Cubic V6IrNi from first principles

This crystal was built from Nb6IrNi (Pm-3; itself a constructed crystal) by replacing Nb by V.

Our DFT code relaxed the cell in r2SCAN, with our DFT code's soft PAW datasets, plane waves to 500 eV, Gaussian smearing of 0.1 eV. A copy was also relaxed with the hybrid HSE06 (our DFT code) and PBEsol (our DFT code).

Computing times, on virtual CPUs of a shared AMD EPYC server
Method | k-points | One run
r2SCAN (our DFT code) | 7×7×7 | 22 s on 1 CPU
PBEsol (our DFT code) | 7×7×7 | 13 s on 1 CPU
SCAN (VASP) | 7×7×7 | not given
OFR2 (VASP) | 7×7×7 | not given
HSE06 (our DFT code) | 6×6×6 | 38 s on 4 CPUs
One run is the wall time to compute the 8-atom cell from scratch, at fixed geometry with those k-points, plus any analysis of its bands, orbitals and charges, which differs between methods.

The properties listed below are for a state with no moment on Ni. The resistivity is only the part that phonons cause in a perfect, ordered crystal, by the Boltzmann equation with harmonic phonons and no thermal expansion. In tests, half of 74 compounds measured 1.1 to 2 times r2SCAN's value, or 1.2 to 2.1 times PBEsol's, in part from their defects. A quarter measured more, carbides often several times as much, and a few about a third less than was computed. Spin-orbit coupling is left out, and can matter with Ir: in tests with Ta, W, Re, Ir and Pt, leaving it out put the resistivity 4 to 36% low. With a mean free path under about 3 nm a real metal's resistivity begins to saturate. That is left out, and may be why PBEsol puts titanium's and vanadium's about 25% high. Vanadium's is 60% high in r2SCAN, which makes its coupling too strong. HSE06 tends to make a metal's bands too wide and its moments too large, so a GGA is often nearer to measurement.

The crystal is cubic, Pm-3 (No. 200), with a = 4.701 Å. Its sites are Ni 1a (0, 0, 0); V 6f (0, 1/2, 0.247); Ir 1b (1/2, 1/2, 1/2).

Property | Method and value
Formation energy (eV/atom) | r2SCAN gives −0.355, HSE06 gives −0.368, PBEsol gives −0.334
Volume per atom (Å³) | r2SCAN gives 12.98, HSE06 gives 12.79, PBEsol gives 12.76
Resistivity from phonons at 300 K (mean over directions), in μΩ cm | r2SCAN gives 66.1, PBEsol gives 64.7
Bulk modulus (GPa) | HSE06 gives 247, PBEsol gives 237

It has no band gap in r2SCAN, and the states at the Fermi level are mainly V d. It has none in HSE06 either.

At 0 K, r2SCAN finds no imaginary vibration in a supercell of 64 atoms.